Relaxed structures: Fm-3m VN(100) on Pnma PtGe(011)

10 cells of VN(100) on 2 of PtGe(011), with [011] along [100]; the film is strained by −0.7% and −1.6% in the plane and +0.9% along its normal. The learned potential PET-MAD placed the film on the substrate, for up to three pairs of terminations. DFT then relaxed up to 6 Å on each side of the interface, with the rest of the substrate held and the rest of the film rigid, and the same atoms of each slab alone.

The interface (32 Ge, 60 N, 32 Pt and 60 V atoms), relaxed in r2SCAN+rVV10:
184
Lattice="5.7568 0 0 0 14.2678 0 0 0 38.4" pbc="T T F"
Ge 4.763 3.074 7.247
Ge 3.878 6.644 7.245
Ge 4.763 10.208 7.247
Ge 3.878 13.778 7.245
Pt 2.877 1.638 8.176
Pt 5.756 5.206 8.181
Pt 2.877 8.772 8.176
Pt 5.756 12.34 8.181
Pt 5.699 0.985 8.396
Pt 2.938 4.552 8.395
Pt 5.699 8.119 8.396
Pt 2.938 11.686 8.395
Ge 1.068 3.094 9.19
Ge 1.812 6.663 9.191
Ge 1.068 10.228 9.19
Ge 1.812 13.797 9.191
Ge 4.002 1.337 10.342
Ge 4.634 4.902 10.345
Ge 4.002 8.47 10.342
Ge 4.634 12.036 10.345
Pt 2.84 3.409 11.243
Pt 0.037 6.978 11.245
Pt 2.84 10.543 11.243
Pt 0.037 14.112 11.245
Pt 5.752 2.833 11.532
Pt 2.883 6.4 11.532
Pt 5.752 9.967 11.532
Pt 2.883 13.534 11.532
Ge 1.809 1.363 12.45
Ge 1.07 4.93 12.45
Ge 1.809 8.497 12.45
Ge 1.07 12.064 12.45
Ge 3.948 3.243 13.478
Ge 4.687 6.81 13.478
Ge 3.948 10.377 13.478
Ge 4.687 13.944 13.478
Pt 5.748 1.761 14.377
Pt 2.886 5.339 14.404
Pt 5.728 8.906 14.413
Pt 2.898 12.475 14.394
Pt 2.902 1.172 14.698
Pt 5.726 4.757 14.663
Pt 2.883 8.293 14.692
Pt 5.743 11.868 14.716
Ge 1.751 3.261 15.539
Ge 1.093 6.828 15.601
Ge 1.767 10.384 15.564
Ge 1.147 13.948 15.578
Ge 4.672 1.476 16.706
Ge 3.954 5.093 16.72
Ge 4.662 8.628 16.727
Ge 3.956 12.207 16.721
Pt 0.038 3.644 17.476
Pt 2.842 7.2 17.6
Pt 5.753 10.694 17.639
Pt 2.895 2.917 17.694
Pt 5.745 13.643 17.749
Pt 2.863 14.263 17.69
Pt 5.729 6.555 17.836
Pt 2.9 10.147 17.775
Ge 1.002 1.549 18.564
Ge 1.851 5.06 18.562
Ge 1.1 8.677 18.665
Ge 1.757 12.178 18.67
N 4.272 6.1 20.545
N 4.349 8.962 20.518
N 4.269 11.903 20.52
N 4.345 0.495 20.559
N 4.325 3.28 20.571
N 1.445 8.99 20.62
N 1.418 11.869 20.619
V 3.036 10.404 20.738
V 5.603 10.471 20.733
N 1.451 0.428 20.825
V 2.978 1.876 20.838
V 5.621 4.723 20.833
V 2.998 7.537 20.791
V 5.626 7.476 20.805
V 5.616 13.307 20.771
V 2.993 13.399 20.812
V 5.706 1.876 20.864
N 1.424 3.305 20.875
V 2.929 4.679 20.85
N 1.418 6.145 20.851
V 4.306 6.18 22.642
V 1.43 9.033 22.631
V 4.263 9.002 22.591
V 1.432 11.832 22.633
V 4.4 11.832 22.592
V 4.278 0.446 22.66
V 4.296 3.26 22.678
N 2.887 10.45 22.739
N 5.749 10.394 22.734
V 1.431 0.42 22.772
N 2.851 1.876 22.822
V 1.416 3.385 22.834
N 5.687 4.723 22.826
V 1.425 6.071 22.795
N 2.852 7.571 22.777
N 5.748 7.588 22.791
N 2.893 13.243 22.784
N 5.747 13.289 22.763
N 5.748 1.866 22.854
N 2.909 4.729 22.852
N 4.285 0.429 24.828
N 4.279 3.201 24.836
N 4.289 6.249 24.81
N 4.279 9.012 24.8
N 1.522 9.06 24.788
N 1.408 11.838 24.793
N 4.464 11.83 24.77
N 1.5 0.335 24.852
V 0.089 1.77 24.923
V 2.726 1.847 24.909
N 1.383 3.363 24.887
V 2.967 4.737 24.945
N 1.379 6.108 24.874
V 2.763 7.579 24.901
V 0.053 7.7 24.933
V 0.054 10.293 24.943
V 0.015 13.34 24.928
V 5.522 4.731 24.955
V 2.965 10.6 24.952
V 2.968 13.08 24.958
V 1.424 0.436 26.897
V 4.302 0.436 26.897
N 2.863 1.863 26.897
N 5.741 1.863 26.897
V 1.424 3.29 26.897
V 4.302 3.29 26.897
N 2.863 4.717 26.897
N 5.741 4.717 26.897
V 1.424 6.143 26.897
V 4.302 6.143 26.897
N 2.863 7.57 26.897
N 5.741 7.57 26.897
V 1.424 8.997 26.897
V 4.302 8.997 26.897
N 2.863 10.424 26.897
N 5.741 10.424 26.897
V 1.424 11.851 26.897
V 4.302 11.851 26.897
N 2.863 13.277 26.897
N 5.741 13.277 26.897
N 1.426 0.433 28.937
N 4.305 0.433 28.937
N 1.426 3.286 28.937
N 4.305 3.286 28.937
N 1.426 6.14 28.937
N 4.305 6.14 28.937
N 1.426 8.993 28.937
N 4.305 8.993 28.937
N 1.426 11.847 28.937
N 4.305 11.847 28.937
V 2.863 1.858 29.066
V 5.742 1.858 29.066
V 2.863 4.712 29.066
V 5.742 4.712 29.066
V 2.863 7.565 29.066
V 5.742 7.565 29.066
V 2.863 10.419 29.066
V 5.742 10.419 29.066
V 2.863 13.273 29.066
V 5.742 13.273 29.066
V 1.423 0.437 30.869
V 4.301 0.437 30.869
V 1.423 3.291 30.869
V 4.301 3.291 30.869
V 1.423 6.144 30.869
V 4.301 6.144 30.869
V 1.423 8.998 30.869
V 4.301 8.998 30.869
V 1.423 11.851 30.869
V 4.301 11.851 30.869
N 2.866 1.866 31.129
N 5.745 1.866 31.129
N 2.866 4.72 31.129
N 5.745 4.72 31.129
N 2.866 7.573 31.129
N 5.745 7.573 31.129
N 2.866 10.427 31.129
N 5.745 10.427 31.129
N 2.866 13.28 31.129
N 5.745 13.28 31.129

The strained slab of Fm-3m VN(100) alone (60 N and 60 V atoms), relaxed in r2SCAN+rVV10:
120
Lattice="5.7568 0 0 0 14.2678 0 0 0 24" pbc="T T F"
N 1.52 0.51 6.748
N 1.533 3.363 6.734
N 4.391 3.371 6.719
N 1.523 6.21 6.711
N 4.421 6.21 6.709
N 1.536 9.048 6.726
N 4.393 9.046 6.716
N 1.518 11.893 6.726
N 4.407 0.499 6.774
N 4.411 11.91 6.757
V 2.96 1.921 7.014
V 0.055 1.978 7.031
V 0.093 4.783 7.004
V 2.978 4.825 7.002
V 0.09 7.634 7.001
V 2.978 7.602 6.999
V 0.073 10.428 7.017
V 2.964 10.496 7.008
V 0.128 13.336 7.017
V 2.929 13.324 7.045
V 1.644 0.381 8.845
V 4.478 0.599 8.849
V 4.504 3.266 8.834
V 1.438 3.363 8.82
V 1.61 6.197 8.837
V 4.23 6.204 8.815
V 1.393 9.065 8.816
V 4.497 9.118 8.839
V 4.412 11.857 8.833
V 1.647 12.027 8.832
N 2.962 1.942 8.942
N 2.963 4.678 8.924
N 0.054 4.835 8.927
N 0.051 7.561 8.921
N 2.942 7.731 8.919
N 2.949 10.457 8.936
N 0.103 13.337 8.946
N 0.194 1.863 8.977
N 0.146 10.578 8.952
N 3.118 13.361 8.997
N 1.578 6.213 10.95
N 4.271 6.218 10.928
N 1.435 9.018 10.94
N 1.598 0.441 10.974
N 4.463 0.583 10.977
N 4.462 3.348 10.964
N 1.487 3.422 10.951
N 4.457 9.056 10.957
N 4.43 11.825 10.967
N 1.598 11.95 10.969
V 0.262 1.919 11.096
V 2.923 2.01 11.084
V 2.964 4.691 11.084
V 0.026 4.958 11.09
V 0.025 7.457 11.091
V 2.924 7.769 11.087
V 2.914 10.356 11.088
V 0.186 10.526 11.086
V 0.043 13.313 11.079
V 3.187 13.338 11.1
V 1.56 0.504 13.041
V 4.438 0.504 13.041
N 0.121 1.931 13.041
N 2.999 1.931 13.041
V 1.56 3.358 13.041
V 4.438 3.358 13.041
N 0.121 4.785 13.041
N 2.999 4.785 13.041
V 1.56 6.211 13.041
V 4.438 6.211 13.041
N 0.121 7.638 13.041
N 2.999 7.638 13.041
V 1.56 9.065 13.041
V 4.438 9.065 13.041
N 0.121 10.492 13.041
N 2.999 10.492 13.041
V 1.56 11.918 13.041
V 4.438 11.918 13.041
N 0.121 13.345 13.041
N 2.999 13.345 13.041
N 1.562 0.501 15.081
N 4.441 0.501 15.081
N 1.562 3.354 15.081
N 4.441 3.354 15.081
N 1.562 6.208 15.081
N 4.441 6.208 15.081
N 1.562 9.061 15.081
N 4.441 9.061 15.081
N 1.562 11.915 15.081
N 4.441 11.915 15.081
V 0.121 1.926 15.21
V 3 1.926 15.21
V 0.121 4.78 15.21
V 3 4.78 15.21
V 0.121 7.633 15.21
V 3 7.633 15.21
V 0.121 10.487 15.21
V 3 10.487 15.21
V 0.121 13.341 15.21
V 3 13.341 15.21
V 1.559 0.505 17.013
V 4.438 0.505 17.013
V 1.559 3.359 17.013
V 4.438 3.359 17.013
V 1.559 6.212 17.013
V 4.438 6.212 17.013
V 1.559 9.066 17.013
V 4.438 9.066 17.013
V 1.559 11.919 17.013
V 4.438 11.919 17.013
N 0.124 1.934 17.273
N 3.002 1.934 17.273
N 0.124 4.787 17.273
N 3.002 4.787 17.273
N 0.124 7.641 17.273
N 3.002 7.641 17.273
N 0.124 10.495 17.273
N 3.002 10.495 17.273
N 0.124 13.348 17.273
N 3.002 13.348 17.273
